Relaxed surfaces of CsBi3Hf11 (P-3m1)

Miller indices refer to the conventional cell with roughly a = 6.3 Å, c = 23.1 Å. A slab's termination, or an adsorbate's site, needn't be the most stable one. Unless it was free, the lattice is the bulk crystal's, which may come from another functional.

A (02-21) slab (24 Bi, 8 Cs and 88 Hf atoms), relaxed in r2SCAN+rVV10 with the first 50 atoms held:
120
Lattice="6.3289 0 0 -3.1644 46.1079 0 0 0 27.0084" pbc="T T F"
Hf 1.619 13.372 11.519
Hf 4.71 13.372 11.519
Bi 0 20.843 11.566
Hf 3.164 36.286 11.558
Hf 0 36.434 11.583
Bi 3.164 3.385 11.816
Hf 0 31.339 12.113
Bi 3.164 31.447 12.137
Hf -1.614 39.119 12.12
Hf 1.614 39.119 12.12
Hf 1.55 8.292 12.168
Hf 4.779 8.292 12.168
Bi 0 15.964 12.15
Hf 3.164 16.072 12.175
Bi 0 44.026 12.471
Hf 3.164 10.977 12.705
Hf 0 11.125 12.73
Bi 3.164 26.568 12.721
Hf -1.545 34.039 12.768
Hf 1.545 34.039 12.768
Cs 3.164 22.631 13.192
Hf -1.613 29.069 13.324
Hf 1.613 29.069 13.324
Hf 0 5.848 13.362
Hf 3.164 6.021 13.376
Hf 0 18.662 13.632
Hf 3.164 18.835 13.647
Hf -1.613 41.722 13.685
Hf 1.613 41.722 13.685
Cs 0 2.052 13.816
Hf -1.545 36.752 14.24
Hf 1.545 36.752 14.24
Hf 3.164 13.557 14.279
Hf 0 13.706 14.304
Bi 3.164 44.222 14.287
Bi 0 26.765 14.537
Hf 0 8.611 14.834
Hf 1.614 16.391 14.841
Hf 4.715 16.391 14.841
Bi 3.164 8.719 14.858
Hf -1.614 31.672 14.889
Hf 1.614 31.672 14.889
Bi 3.164 39.344 14.872
Hf 0 39.451 14.896
Bi 0 21.298 15.192
Bi 3.164 3.84 15.442
Hf 0 34.357 15.426
Hf 1.545 11.311 15.489
Hf 4.784 11.311 15.489
Hf 3.164 34.505 15.451
Hf 3.164 17.695 8.233
Cs 3.164 1.894 8.268
Hf 0 17.941 8.361
Hf -1.551 41.195 8.443
Hf 1.551 41.195 8.443
Bi 0 43.664 8.397
Hf 0 12.921 8.886
Hf 3.164 12.948 8.867
Hf -1.715 35.927 8.966
Hf 1.715 35.927 8.966
Bi 0 38.599 9.03
Bi 0 8.001 9.216
Bi 3.164 20.415 9.255
Hf 1.559 15.58 9.43
Hf 4.77 15.58 9.43
Hf -1.397 31.084 9.368
Hf 1.397 31.084 9.368
Bi 3.164 26.4 9.544
Hf 3.164 38.666 9.535
Hf 3.164 8.045 9.647
Hf 1.554 10.631 10.097
Hf 4.775 10.631 10.097
Hf 3.164 33.541 10.056
Hf 0 33.798 10.115
Bi 0 3.275 10.253
Cs 3.164 45.225 10.348
Hf 1.57 5.734 10.633
Hf 4.759 5.734 10.633
Hf 0 28.738 10.613
Hf 3.164 28.966 10.656
Hf 1.53 18.306 10.858
Hf 4.799 18.306 10.858
Cs 0 24.647 10.865
Hf 0 41.407 10.886
Hf 3.164 41.438 10.888
Cs 3.164 0.036 16.144
Hf 0 29.383 16.122
Hf 3.164 29.353 16.121
Hf 1.634 6.377 16.15
Hf 4.695 6.377 16.15
Hf 1.595 18.949 16.376
Hf 4.734 18.949 16.376
Hf 3.164 41.825 16.353
Hf 0 42.052 16.396
Cs 3.164 25.566 16.661
Bi 3.164 21.408 16.756
Hf 1.611 14.052 16.912
Hf 4.718 14.052 16.912
Hf 0 36.993 16.893
Hf 3.164 37.25 16.952
Hf 0 16.638 17.361
Hf 3.164 32.124 17.473
Bi 3.164 44.391 17.464
Hf 1.606 9.103 17.578
Hf 4.723 9.103 17.578
Hf -1.397 39.707 17.64
Hf 1.397 39.707 17.64
Bi 0 4.268 17.754
Bi 3.164 16.682 17.792
Bi 0 32.192 17.979
Hf -1.715 34.863 18.042
Hf 1.715 34.863 18.042
Hf 0 11.734 18.142
Hf 3.164 11.762 18.122
Hf 3.164 6.742 18.647
Bi 0 27.126 18.611
Hf -1.551 29.596 18.566
Hf 1.551 29.596 18.566
Cs 0 22.789 18.741
Hf 0 6.988 18.775
